Relaxed structures from a DFT study of C on N's site in free-standing monolayer ZrNCl (β)

They can include metastable forms and reference structures, such as a clean host or a free molecule. Learned potentials proposed many of the starting structures, and made any amorphous part.

A slab (CCl54N53Zr54, charge +2, net moment 1 μB), relaxed in r2SCAN+rVV10:
162
Lattice="16.2167 9.3627 0 -16.2167 9.3627 0 0 0 22" pbc="T T F"
Cl -0.127 2.154 7.692
Cl 1.811 5.215 7.842
Cl -1.809 17.67 7.841
Cl -5.443 5.223 7.889
Cl -1.829 5.236 7.85
Cl 5.414 5.158 7.892
Cl -9.055 5.253 7.929
Cl -14.346 8.289 7.851
Cl -7.274 8.337 7.929
Cl -3.628 8.34 7.888
Cl -0.001 8.344 7.874
Cl 3.612 8.326 7.883
Cl 7.197 8.312 7.89
Cl 10.792 8.312 7.874
Cl -12.549 11.401 7.851
Cl -5.428 11.441 7.905
Cl 12.57 11.45 7.85
Cl -1.798 11.458 7.89
Cl 1.816 11.467 7.898
Cl 5.397 11.464 7.905
Cl 8.982 11.456 7.888
Cl -7.221 14.541 7.898
Cl -3.603 14.556 7.883
Cl 0.042 14.579 7.892
Cl -9.053 11.41 7.951
Cl 3.611 14.619 7.951
Cl -10.997 8.43 8.08
Zr 1.628 1.141 9.301
Zr -3.627 4.175 9.65
Zr -0.033 4.211 9.609
Zr 3.611 4.177 9.635
Zr 14.355 10.408 9.609
Zr -0.01 16.632 9.635
Zr -7.219 4.167 9.691
Zr -5.417 7.29 9.691
Zr -1.816 7.303 9.66
Zr 1.803 7.298 9.652
Zr 5.41 7.285 9.676
Zr 9.004 7.278 9.675
Zr 12.599 7.274 9.651
Zr -7.21 10.406 9.711
Zr -3.608 10.408 9.683
Zr 0.001 10.41 9.675
Zr 3.606 10.406 9.685
Zr 7.201 10.404 9.683
Zr 10.786 10.405 9.66
Zr -8.999 13.518 9.701
Zr -5.406 13.521 9.684
Zr -1.801 13.519 9.676
Zr 1.813 13.518 9.701
Zr 5.402 13.525 9.711
Zr -9.02 7.288 9.75
Zr -10.825 10.432 9.816
Zr 3.572 16.642 9.816
N -0.008 0.029 10.027
N 1.773 3.113 10.028
N -5.415 3.125 10.127
N -1.807 3.124 10.078
N -3.612 6.248 10.127
N 3.603 6.228 10.115
N 7.204 6.228 10.146
N -0.006 6.256 10.102
N -1.803 9.372 10.134
N 1.804 9.367 10.132
N 5.403 9.359 10.144
N 9.001 9.359 10.134
N 12.598 9.361 10.102
N -3.602 12.488 10.144
N 0.01 12.494 10.146
N -5.408 15.601 10.132
N -1.79 15.613 10.115
N -7.225 6.252 10.17
N -9.037 9.384 10.207
N -5.412 9.366 10.156
N -10.816 12.455 10.184
N -7.213 12.482 10.167
N 3.603 12.489 10.167
N 7.202 12.488 10.156
N 1.825 15.623 10.184
N 5.374 15.617 10.207
N -13.033 9.606 10.512
C -13.974 10.147 11.419
N 0.029 4.15 11.773
N 3.587 4.145 11.801
N -3.587 4.152 11.815
N -1.796 7.279 11.83
N 1.803 7.279 11.819
N 5.396 7.273 11.842
N 9.006 7.278 11.844
N 12.617 7.284 11.819
N 0.002 10.409 11.844
N 10.817 10.4 11.83
N 14.44 10.384 11.773
N -1.799 13.537 11.842
N 0.005 16.668 11.801
N -7.198 4.156 11.858
N 7.191 4.151 11.872
N -12.574 7.299 11.946
N -9.004 7.279 11.905
N -5.396 7.277 11.858
N -10.807 10.361 11.946
N -7.193 10.403 11.883
N -3.596 10.407 11.852
N 3.602 10.401 11.855
N 7.208 10.395 11.852
N -5.405 13.526 11.855
N 1.802 13.544 11.872
N 5.413 13.512 11.882
Zr -1.79 3.114 12.233
Zr 1.83 3.121 12.168
Zr 0.014 18.702 12.167
Zr -5.393 3.113 12.294
Zr -7.183 6.228 12.335
Zr -3.59 6.235 12.294
Zr 0.005 6.241 12.274
Zr 3.593 6.248 12.287
Zr 7.205 6.246 12.313
Zr 10.811 6.245 12.303
Zr -5.381 9.36 12.326
Zr -1.795 9.362 12.304
Zr 1.799 9.362 12.303
Zr 5.404 9.357 12.313
Zr 9.014 9.358 12.304
Zr 12.616 9.36 12.274
Zr -7.196 12.491 12.335
Zr -3.599 12.488 12.313
Zr -0.005 12.484 12.313
Zr 3.603 12.471 12.335
Zr 7.223 12.464 12.326
Zr -1.812 15.612 12.287
Zr 5.41 3.131 12.353
Zr -8.949 9.356 12.376
Zr 1.796 15.597 12.353
Zr 5.442 15.556 12.376
Zr -12.431 9.257 12.679
Cl 0.182 1.976 13.908
Cl 1.795 5.149 14.035
Cl 14.457 8.355 14.035
Cl -3.537 2.067 14.055
Cl 3.554 2.109 14.143
Cl -5.368 5.18 14.096
Cl -1.757 5.151 14.055
Cl 5.365 5.186 14.096
Cl 9.006 5.208 14.104
Cl -7.165 8.314 14.134
Cl -3.578 8.31 14.097
Cl 0.008 8.303 14.082
Cl 3.59 8.301 14.09
Cl 7.203 8.31 14.098
Cl 10.832 8.325 14.082
Cl -14.464 8.351 14.144
Cl 1.795 11.443 14.104
Cl 5.406 11.426 14.112
Cl 9.034 11.427 14.097
Cl -9.008 11.451 14.14
Cl -5.39 11.452 14.112
Cl -1.793 11.454 14.097
Cl 7.236 14.532 14.134
Cl -3.592 14.587 14.09
Cl -0.007 14.608 14.096
Cl 3.598 14.559 14.14
Cl -10.683 8.248 14.308

A slab (CCl54N53Zr54, net moment 1 μB), relaxed in r2SCAN+rVV10:
162
Lattice="16.2167 9.3627 0 -16.2167 9.3627 0 0 0 22" pbc="T T F"
Cl -3.599 2.079 7.877
Cl 0.006 2.077 7.879
Cl 3.597 2.076 7.878
Cl -9.007 5.202 7.872
Cl -5.401 5.199 7.873
Cl -1.798 5.198 7.877
Cl 1.802 5.188 7.884
Cl 5.402 5.198 7.877
Cl 9.005 5.199 7.873
Cl -14.415 8.33 7.879
Cl -10.823 8.329 7.885
Cl -7.208 8.321 7.873
Cl -3.602 8.321 7.871
Cl 0.002 8.323 7.872
Cl 3.602 8.323 7.872
Cl 7.206 8.321 7.872
Cl 10.812 8.321 7.873
Cl 14.428 8.33 7.886
Cl -9.014 11.442 7.876
Cl -5.408 11.443 7.872
Cl -1.801 11.446 7.872
Cl 1.802 11.448 7.873
Cl 5.406 11.446 7.872
Cl 9.012 11.442 7.872
Cl -3.605 14.566 7.873
Cl 0.001 14.57 7.877
Cl 3.603 14.569 7.877
Zr -1.804 1.04 9.689
Zr 1.803 1.041 9.667
Zr -7.204 4.16 9.676
Zr -3.6 4.159 9.679
Zr -0.001 4.164 9.688
Zr 3.605 4.165 9.688
Zr 7.204 4.16 9.679
Zr -12.611 7.279 9.688
Zr -9.005 7.28 9.679
Zr -5.402 7.28 9.676
Zr -1.801 7.284 9.676
Zr 1.802 7.287 9.679
Zr 5.405 7.284 9.676
Zr 9.007 7.28 9.676
Zr 12.609 7.28 9.68
Zr -10.808 10.403 9.688
Zr -7.206 10.401 9.676
Zr -3.604 10.403 9.674
Zr 0 10.407 9.676
Zr 3.604 10.407 9.676
Zr 7.208 10.403 9.674
Zr 10.81 10.401 9.676
Zr -5.409 13.522 9.676
Zr -1.804 13.524 9.676
Zr 1.802 13.528 9.679
Zr 5.408 13.524 9.676
Zr -0.001 16.643 9.689
N 0.008 0.004 10.149
N -5.402 3.119 10.132
N -1.799 3.119 10.137
N 1.802 3.115 10.147
N 5.402 3.119 10.136
N -10.805 6.239 10.133
N -7.202 6.239 10.13
N -3.601 6.24 10.131
N 0.001 6.248 10.132
N 3.603 6.248 10.133
N 7.205 6.24 10.131
N 10.807 6.239 10.131
N -12.619 9.366 10.148
N -9.005 9.359 10.133
N -5.404 9.361 10.129
N -1.801 9.365 10.129
N 1.802 9.368 10.13
N 5.405 9.366 10.129
N 9.008 9.361 10.129
N 12.609 9.359 10.133
N -7.211 12.482 10.131
N -3.606 12.483 10.129
N 0 12.487 10.132
N 3.603 12.487 10.132
N 7.21 12.483 10.129
N -1.807 15.602 10.133
N 1.802 15.609 10.137
N -7.205 4.159 11.844
N -3.602 4.161 11.848
N 7.206 4.16 11.847
N -9.002 7.278 11.847
N -5.402 7.281 11.844
N -1.804 7.288 11.845
N 1.802 7.291 11.846
N 5.409 7.288 11.845
N 9.006 7.281 11.844
N 12.606 7.278 11.847
N -7.201 10.403 11.845
N -3.604 10.403 11.843
N 0 10.406 11.844
N 3.604 10.406 11.844
N 7.208 10.403 11.843
N 10.805 10.403 11.845
N -5.408 13.522 11.844
N -1.805 13.519 11.845
N 1.802 13.526 11.848
N 5.409 13.519 11.845
C 1.802 1.041 11.93
N -0.013 4.181 11.852
N 3.617 4.181 11.852
N -10.788 10.405 11.852
N 14.392 10.405 11.853
N -0.01 16.624 11.853
N 3.615 16.623 11.852
Zr -5.404 3.12 12.3
Zr -1.803 3.122 12.307
Zr 5.407 3.122 12.306
Zr 1.802 3.181 12.332
Zr -7.202 6.239 12.299
Zr -3.602 6.242 12.3
Zr 7.206 6.242 12.3
Zr 10.806 6.239 12.3
Zr -0.004 6.256 12.304
Zr 3.608 6.256 12.304
Zr -12.561 9.333 12.333
Zr 16.165 9.333 12.335
Zr -8.995 9.359 12.304
Zr -5.402 9.361 12.299
Zr -1.802 9.367 12.299
Zr 1.802 9.369 12.299
Zr 5.406 9.367 12.299
Zr 9.006 9.361 12.299
Zr 12.599 9.359 12.305
Zr -7.208 12.483 12.3
Zr -3.607 12.481 12.299
Zr 0 12.485 12.3
Zr 3.604 12.485 12.3
Zr 7.211 12.481 12.299
Zr -1.812 15.594 12.305
Zr 1.802 15.603 12.307
Zr 5.416 15.594 12.304
Cl -0.004 2.084 14.128
Cl 3.606 2.082 14.127
Cl -5.405 5.201 14.103
Cl -1.806 5.209 14.109
Cl 1.802 5.238 14.126
Cl 5.409 5.208 14.109
Cl 9.008 5.201 14.103
Cl -10.78 8.305 14.126
Cl -7.197 8.32 14.105
Cl -3.603 8.324 14.103
Cl -0.002 8.333 14.105
Cl 3.607 8.332 14.105
Cl 7.207 8.324 14.103
Cl 10.801 8.32 14.105
Cl 14.383 8.304 14.127
Cl -9.002 11.444 14.109
Cl -5.404 11.442 14.103
Cl -1.804 11.443 14.103
Cl 1.802 11.445 14.103
Cl 5.408 11.443 14.103
Cl 9.008 11.442 14.103
Cl 12.606 11.444 14.109
Cl -3.611 14.556 14.105
Cl -0.004 14.557 14.109
Cl 3.608 14.557 14.109
Cl 7.215 14.557 14.105
Cl 1.803 17.679 14.129

A slab (CCl54N53Zr54, net moment 1 μB), relaxed in r2SCAN+rVV10:
162
Lattice="16.2167 9.3627 0 -16.2167 9.3627 0 0 0 22" pbc="T T F"
Cl -0.116 2.148 7.685
Cl -1.831 5.242 7.835
Cl 1.816 5.234 7.818
Cl -14.351 8.289 7.824
Cl -12.552 11.404 7.824
Cl 12.563 11.448 7.835
Cl -1.823 17.656 7.818
Cl -5.448 5.226 7.876
Cl 5.421 5.165 7.874
Cl -9.058 5.256 7.924
Cl -7.279 8.337 7.924
Cl -3.631 8.342 7.879
Cl -0.001 8.349 7.859
Cl 3.616 8.335 7.871
Cl 7.199 8.315 7.879
Cl 10.787 8.31 7.858
Cl -9.043 11.412 7.94
Cl -5.429 11.437 7.895
Cl -1.8 11.455 7.879
Cl 1.817 11.467 7.887
Cl 5.399 11.467 7.895
Cl 8.979 11.458 7.879
Cl -7.22 14.54 7.887
Cl -3.608 14.548 7.871
Cl 0.04 14.57 7.874
Cl 3.614 14.609 7.94
Cl -10.982 8.421 8.057
Zr 1.661 1.122 9.339
Zr -0.022 4.194 9.609
Zr 3.616 4.175 9.632
Zr 14.375 10.406 9.609
Zr -0.005 16.628 9.632
Zr -7.219 4.173 9.7
Zr -3.624 4.173 9.652
Zr -5.421 7.286 9.7
Zr -1.81 7.297 9.665
Zr 1.802 7.297 9.654
Zr 5.41 7.281 9.681
Zr 9.006 7.279 9.68
Zr 12.601 7.275 9.654
Zr -7.23 10.402 9.722
Zr -3.615 10.405 9.69
Zr 0.002 10.408 9.68
Zr 3.61 10.411 9.69
Zr 7.2 10.412 9.69
Zr 10.795 10.403 9.665
Zr -9.007 13.51 9.705
Zr -5.409 13.515 9.69
Zr -1.799 13.521 9.681
Zr 1.815 13.53 9.705
Zr 5.396 13.544 9.722
Zr -12.66 7.335 9.838
Zr -9.036 7.298 9.765
Zr -10.88 10.418 9.837
N 1.793 3.13 9.992
N 16.204 9.366 9.992
N -1.815 3.129 10.056
N 0 6.249 10.091
N 3.601 6.237 10.106
N 7.209 6.23 10.138
N -3.608 6.252 10.12
N -1.808 9.371 10.129
N 1.809 9.372 10.126
N 5.406 9.358 10.139
N 8.999 9.364 10.128
N 12.606 9.359 10.091
N -3.599 12.486 10.139
N 0.011 12.488 10.138
N 10.8 12.483 10.119
N -5.41 15.594 10.125
N -1.799 15.611 10.106
N -10.85 6.267 10.214
N -7.231 6.256 10.169
N -9.05 9.384 10.214
N -5.419 9.361 10.153
N -10.815 12.449 10.175
N -7.216 12.481 10.163
N 3.602 12.493 10.163
N 7.203 12.497 10.153
N 1.83 15.626 10.175
N -12.976 9.573 10.454
C -14.008 10.168 11.475
N -1.765 1.022 11.763
N -3.58 4.148 11.813
N 0.035 4.139 11.763
N 3.591 4.146 11.8
N -1.795 7.27 11.831
N 1.808 7.275 11.819
N 5.398 7.28 11.845
N 9.004 7.277 11.845
N 0.002 10.41 11.845
N 10.825 10.404 11.831
N -1.804 13.532 11.845
N -3.595 16.644 11.819
N 0.007 16.664 11.8
N -8.998 7.276 11.92
N -5.394 7.28 11.864
N -7.206 10.4 11.89
N -3.595 10.399 11.856
N 3.599 10.398 11.858
N 7.215 10.398 11.856
N -9.017 13.512 11.874
N -5.404 13.531 11.858
N 1.809 13.537 11.874
N 5.409 13.524 11.89
N 9.017 13.515 11.863
N -12.596 7.3 11.972
N -10.818 10.381 11.971
Zr 1.865 3.064 12.143
Zr -16.135 9.337 12.143
Zr -1.769 3.102 12.214
Zr -5.385 3.115 12.284
Zr 5.404 3.128 12.345
Zr -7.184 6.229 12.331
Zr -3.588 6.227 12.284
Zr 0.014 6.218 12.259
Zr 3.593 6.238 12.278
Zr 7.203 6.242 12.302
Zr 10.815 6.249 12.293
Zr -5.389 9.36 12.319
Zr -1.792 9.353 12.294
Zr 1.798 9.356 12.293
Zr 5.406 9.36 12.305
Zr 9.023 9.359 12.294
Zr 12.641 9.363 12.259
Zr -7.198 12.488 12.328
Zr -3.601 12.485 12.304
Zr -0.002 12.488 12.302
Zr 3.605 12.474 12.328
Zr 7.218 12.471 12.319
Zr -1.804 15.616 12.278
Zr 1.795 15.603 12.345
Zr -8.976 9.358 12.374
Zr 5.427 15.579 12.375
Zr -12.497 9.296 12.681
Cl 0.178 1.978 13.921
Cl 1.799 5.161 14.042
Cl 14.448 8.345 14.042
Cl -3.533 2.065 14.058
Cl -1.752 5.148 14.058
Cl -5.364 5.177 14.107
Cl 5.371 5.194 14.106
Cl 9.01 5.211 14.111
Cl -7.162 8.315 14.146
Cl -3.575 8.307 14.105
Cl 0.009 8.301 14.087
Cl 3.592 8.303 14.096
Cl 7.207 8.311 14.104
Cl 10.834 8.326 14.087
Cl -1.793 11.45 14.104
Cl 1.794 11.438 14.111
Cl 5.408 11.424 14.124
Cl 9.037 11.426 14.105
Cl -5.387 11.451 14.124
Cl 7.237 14.528 14.146
Cl -3.592 14.584 14.096
Cl -0.011 14.599 14.106
Cl 3.566 2.123 14.192
Cl -8.999 11.461 14.156
Cl 3.594 14.547 14.156
Cl 1.747 17.697 14.192
Cl -10.685 8.25 14.315

A slab (CCl54N53Zr54, charge +1), relaxed in r2SCAN+rVV10:
162
Lattice="16.2167 9.3627 0 -16.2167 9.3627 0 0 0 22" pbc="T T F"
Cl -0.116 2.147 7.694
Cl -1.83 5.242 7.841
Cl 1.815 5.232 7.825
Cl -14.351 8.285 7.827
Cl -12.549 11.407 7.828
Cl 12.564 11.448 7.841
Cl -1.822 17.658 7.824
Cl -5.447 5.226 7.884
Cl 5.42 5.165 7.881
Cl -9.058 5.256 7.929
Cl -7.279 8.338 7.93
Cl -3.632 8.341 7.884
Cl -0.001 8.349 7.867
Cl 3.615 8.333 7.876
Cl 7.199 8.315 7.885
Cl 10.788 8.311 7.866
Cl -9.046 11.413 7.946
Cl -5.43 11.437 7.903
Cl -1.8 11.455 7.885
Cl 1.817 11.467 7.893
Cl 5.399 11.468 7.903
Cl 8.979 11.459 7.884
Cl -7.22 14.54 7.893
Cl -3.607 14.549 7.876
Cl 0.039 14.57 7.881
Cl 3.613 14.611 7.946
Cl -10.986 8.423 8.067
Zr 1.667 1.118 9.333
Zr -3.621 4.171 9.648
Zr -0.022 4.199 9.604
Zr 3.612 4.174 9.626
Zr 1.804 7.296 9.649
Zr 14.371 10.404 9.603
Zr -3.614 16.636 9.649
Zr -0.006 16.632 9.626
Zr -7.221 4.172 9.695
Zr -5.421 7.289 9.695
Zr -1.812 7.297 9.661
Zr 5.411 7.284 9.676
Zr 9.004 7.277 9.675
Zr -7.231 10.401 9.718
Zr -3.613 10.404 9.686
Zr 0.002 10.411 9.675
Zr 3.608 10.41 9.686
Zr 7.202 10.411 9.686
Zr 10.793 10.405 9.661
Zr -9.004 13.509 9.701
Zr -5.409 13.517 9.686
Zr -1.801 13.519 9.676
Zr 1.817 13.527 9.7
Zr 5.396 13.546 9.718
Zr -12.665 7.329 9.832
Zr -9.034 7.297 9.759
Zr -10.878 10.425 9.832
N -0.009 0.013 9.998
N 1.787 3.122 9.999
N -5.415 3.125 10.122
N -1.806 3.124 10.059
N -3.612 6.248 10.122
N 3.605 6.231 10.109
N 7.204 6.227 10.141
N -0.001 6.254 10.094
N -1.804 9.37 10.131
N 1.805 9.369 10.128
N 5.406 9.362 10.141
N 9.003 9.361 10.131
N 12.602 9.357 10.094
N -3.603 12.484 10.141
N 0.011 12.494 10.141
N -5.41 15.599 10.128
N -1.792 15.609 10.109
N -10.851 6.273 10.216
N -7.227 6.254 10.171
N -9.056 9.382 10.216
N -5.42 9.366 10.156
N -10.817 12.457 10.179
N -7.213 12.479 10.166
N 3.605 12.491 10.166
N 7.198 12.495 10.156
N 1.822 15.623 10.179
N -12.977 9.573 10.457
C -14.011 10.169 11.479
N -1.761 1.024 11.76
N -3.582 4.149 11.81
N 0.035 4.134 11.76
N 3.599 4.147 11.796
N -1.791 7.272 11.827
N 1.805 7.278 11.816
N 5.397 7.275 11.841
N 9.007 7.279 11.842
N 0.002 10.407 11.842
N 10.826 10.399 11.827
N -1.799 13.535 11.841
N -3.598 16.645 11.815
N 0.01 16.657 11.796
N -7.196 4.155 11.86
N -9.004 7.279 11.916
N -5.394 7.276 11.86
N -7.203 10.402 11.887
N -3.598 10.402 11.853
N 3.603 10.401 11.855
N 7.211 10.399 11.853
N -9.022 13.515 11.871
N -5.404 13.526 11.855
N 1.804 13.54 11.871
N 5.409 13.521 11.886
N -12.592 7.305 11.966
N -10.82 10.374 11.966
Zr 1.869 3.071 12.15
Zr -16.14 9.33 12.149
Zr -1.77 3.103 12.219
Zr -5.385 3.112 12.287
Zr -7.186 6.23 12.335
Zr -3.586 6.229 12.287
Zr 0.013 6.217 12.264
Zr 3.591 6.24 12.282
Zr 7.205 6.244 12.307
Zr 10.815 6.247 12.297
Zr -5.389 9.358 12.323
Zr -1.794 9.355 12.298
Zr 1.799 9.358 12.297
Zr 5.406 9.358 12.308
Zr 9.021 9.361 12.298
Zr 12.641 9.364 12.263
Zr -7.2 12.489 12.332
Zr -3.599 12.487 12.308
Zr -0.003 12.485 12.306
Zr 3.603 12.475 12.332
Zr 7.22 12.472 12.323
Zr -1.806 15.617 12.282
Zr 5.407 3.125 12.352
Zr -8.974 9.359 12.379
Zr 1.799 15.602 12.351
Zr 5.427 15.576 12.379
Zr -12.501 9.298 12.687
Cl 0.182 1.976 13.91
Cl 1.8 5.16 14.037
Cl 14.45 8.345 14.036
Cl -3.532 2.064 14.053
Cl -1.752 5.148 14.053
Cl -5.363 5.177 14.098
Cl 5.371 5.195 14.099
Cl 9.01 5.211 14.105
Cl -7.162 8.315 14.14
Cl -3.574 8.307 14.098
Cl 0.01 8.301 14.079
Cl 3.592 8.303 14.09
Cl 7.206 8.312 14.098
Cl 10.835 8.326 14.079
Cl 1.794 11.438 14.105
Cl 5.408 11.424 14.115
Cl 9.038 11.426 14.099
Cl -5.388 11.451 14.115
Cl -1.793 11.45 14.098
Cl 7.237 14.529 14.139
Cl -3.592 14.585 14.09
Cl -0.011 14.598 14.098
Cl 3.568 2.128 14.188
Cl -8.999 11.46 14.15
Cl 3.595 14.547 14.15
Cl 1.742 17.692 14.188
Cl -10.683 8.249 14.306

A slab (CCl54N53Zr54, charge +1), relaxed in r2SCAN+rVV10:
162
Lattice="16.2167 9.3627 0 -16.2167 9.3627 0 0 0 22" pbc="T T F"
Cl -0.035 2.099 7.823
Cl 3.64 2.1 7.822
Cl 1.802 17.647 7.825
Cl -3.587 2.076 7.916
Cl 1.802 5.131 7.939
Cl -9.02 5.215 7.907
Cl -5.403 5.2 7.906
Cl -1.792 5.189 7.914
Cl 5.396 5.19 7.914
Cl 9.007 5.2 7.906
Cl -7.224 8.325 7.907
Cl -3.603 8.318 7.904
Cl 0.006 8.308 7.906
Cl 3.598 8.308 7.906
Cl 7.208 8.318 7.904
Cl 10.829 8.325 7.908
Cl -10.876 8.36 7.944
Cl 14.482 8.361 7.945
Cl -9.025 11.439 7.915
Cl -5.41 11.445 7.905
Cl -1.798 11.447 7.905
Cl 1.802 11.448 7.906
Cl 5.403 11.447 7.904
Cl 9.014 11.445 7.905
Cl -3.592 14.578 7.908
Cl 0.006 14.581 7.917
Cl 3.598 14.581 7.917
Zr 1.803 1.044 9.433
Zr -1.795 1.048 9.728
Zr -7.206 4.161 9.701
Zr -3.604 4.161 9.703
Zr -0.004 4.155 9.722
Zr 3.609 4.155 9.721
Zr 7.208 4.161 9.702
Zr -9.008 7.281 9.71
Zr -5.404 7.281 9.7
Zr -1.801 7.282 9.7
Zr 1.802 7.285 9.707
Zr 5.406 7.282 9.7
Zr 9.009 7.281 9.701
Zr 12.612 7.281 9.71
Zr -10.816 10.41 9.726
Zr -7.209 10.403 9.701
Zr -3.604 10.403 9.698
Zr 0 10.405 9.7
Zr 3.604 10.405 9.7
Zr 7.208 10.403 9.698
Zr 10.813 10.403 9.701
Zr -5.406 13.524 9.701
Zr -1.801 13.526 9.702
Zr 1.802 13.524 9.704
Zr 5.405 13.525 9.701
Zr 0.01 16.646 9.728
Zr 3.595 16.646 9.726
N 0.115 0.066 10.191
N 1.802 3 10.18
N -5.4 3.121 10.16
N -1.79 3.113 10.166
N 5.394 3.114 10.165
N -7.207 6.242 10.159
N -3.601 6.237 10.159
N 0.004 6.231 10.161
N 3.601 6.231 10.161
N 7.205 6.237 10.159
N 10.812 6.242 10.16
N -10.819 6.251 10.163
N -12.725 9.427 10.188
N -9.021 9.366 10.163
N -5.407 9.362 10.156
N -1.8 9.362 10.156
N 1.802 9.363 10.158
N 5.404 9.362 10.156
N 9.012 9.362 10.156
N 12.626 9.366 10.164
N -7.212 12.484 10.16
N -3.603 12.486 10.156
N 0.003 12.489 10.16
N 3.601 12.489 10.16
N 7.208 12.486 10.156
N -1.793 15.614 10.164
N 1.802 15.619 10.168
N -7.202 4.158 11.868
N -3.592 4.155 11.871
N 0.001 4.17 11.874
N 3.603 4.17 11.874
N 7.197 4.155 11.871
N -12.604 7.278 11.878
N -9.004 7.279 11.873
N -5.401 7.28 11.867
N -1.8 7.284 11.868
N 1.802 7.288 11.871
N 5.404 7.284 11.868
N 9.005 7.28 11.868
N 12.608 7.279 11.874
N -10.804 10.398 11.877
N -7.207 10.401 11.869
N -3.604 10.403 11.865
N 0 10.408 11.867
N 3.604 10.408 11.867
N 7.208 10.403 11.865
N 10.811 10.401 11.869
N 14.409 10.398 11.879
N -5.41 13.521 11.868
N -1.804 13.524 11.869
N 1.802 13.536 11.873
N 5.408 13.524 11.869
N -0.008 16.641 11.879
C -14.416 10.397 12.052
Zr -5.404 3.119 12.328
Zr -1.802 3.122 12.339
Zr 5.407 3.122 12.337
Zr -7.2 6.238 12.328
Zr -3.601 6.242 12.327
Zr 7.205 6.242 12.327
Zr 10.804 6.237 12.328
Zr -0.003 6.259 12.333
Zr 3.607 6.259 12.333
Zr -8.993 9.357 12.335
Zr -5.401 9.361 12.325
Zr -1.802 9.367 12.325
Zr 1.802 9.371 12.327
Zr 5.406 9.367 12.325
Zr 9.005 9.361 12.325
Zr 12.597 9.357 12.336
Zr -7.209 12.482 12.327
Zr -3.608 12.481 12.325
Zr -0.001 12.485 12.328
Zr 3.605 12.485 12.328
Zr 7.212 12.481 12.325
Zr -1.815 15.592 12.336
Zr 1.802 15.603 12.341
Zr 5.419 15.593 12.335
Zr 1.802 3.194 12.386
Zr -12.548 9.324 12.396
Zr 16.151 9.324 12.4
Cl -3.595 2.076 14.129
Cl -5.397 5.197 14.122
Cl -1.792 5.197 14.128
Cl 5.396 5.196 14.128
Cl 9.001 5.197 14.122
Cl -7.198 8.319 14.125
Cl -3.6 8.321 14.121
Cl -0.001 8.331 14.124
Cl 3.606 8.331 14.124
Cl 7.204 8.321 14.121
Cl 10.802 8.319 14.125
Cl -9.018 11.438 14.129
Cl -5.408 11.44 14.121
Cl -1.803 11.446 14.121
Cl 5.407 11.446 14.121
Cl 9.012 11.441 14.121
Cl 1.802 11.451 14.122
Cl -3.611 14.557 14.126
Cl -0.001 14.572 14.13
Cl 3.606 14.572 14.13
Cl 7.215 14.558 14.125
Cl 0.023 2.069 14.172
Cl 3.578 2.067 14.17
Cl 1.802 5.239 14.157
Cl -14.414 8.338 14.178
Cl -10.775 8.302 14.163
Cl 14.378 8.301 14.165
